Relaxed structures: BaCuCrAs2

Films of BaCuCrAs2 with (100) faces were cut to different thicknesses. Each has the bulk's composition, and bare surfaces. The in-plane lattice was held at the bulk's, and all atoms relaxed.

The (100) surface of BaCuCrAs2 (I-4m2), 4.1 Å film, spin-polarized, relaxed in PBEsol:
10
Lattice="12.7064 0 0 0 4.05 0 0 0 15.025" pbc="T T F"
As 10.811 2.025 5.017
Cr 9.602 0 5.406
Cu 9.433 2.025 6.977
Ba 12.448 0 7.05
As 2.178 2.025 7.423
As 8.531 0 7.602
Cu 3.08 0 8.048
Ba 6.095 2.025 7.975
Cr 3.249 2.025 9.619
As 4.458 0 10.008

The (100) surface of BaCuCrAs2 (I-4m2), 6.1 Å film, spin-polarized, relaxed in PBEsol:
15
Lattice="12.7064 0 0 0 4.05 0 0 0 17.0501" pbc="T T F"
Ba 6.465 2.025 6.42
As 10.618 2.025 6.413
As 2.039 2.025 6.626
Cr 9.479 0 6.704
Cu 3.105 0 6.914
As 4.852 0 8.525
As 7.892 0 8.525
Ba 12.681 0 8.525
Cr 3.448 2.025 8.525
Cu 9.366 2.025 8.525
Cu 3.105 0 10.136
Cr 9.479 0 10.346
As 2.039 2.025 10.424
Ba 6.465 2.025 10.63
As 10.618 2.025 10.637

The (100) surface of BaCuCrAs2 (I-4m2), 8.1 Å film, spin-polarized, relaxed in PBEsol:
20
Lattice="12.7064 0 0 0 4.05 0 0 0 19.0751" pbc="T T F"
As 10.345 2.025 6.247
As 2.521 2.025 6.536
Cr 9.28 0 6.748
Ba 6.187 2.025 6.758
Cu 3.466 0 7.121
Ba 0.109 0 7.723
Cu 9.233 2.025 8.473
As 7.865 0 8.731
Cr 3.396 2.025 8.818
As 4.776 0 9.083
As 11.13 2.025 9.992
Cr 9.749 0 10.257
As 1.512 2.025 10.344
Cu 2.88 0 10.602
Ba 6.462 2.025 11.352
Cu 9.82 2.025 11.954
Ba 12.54 0 12.317
Cr 2.927 2.025 12.327
As 8.874 0 12.54
As 3.992 0 12.828
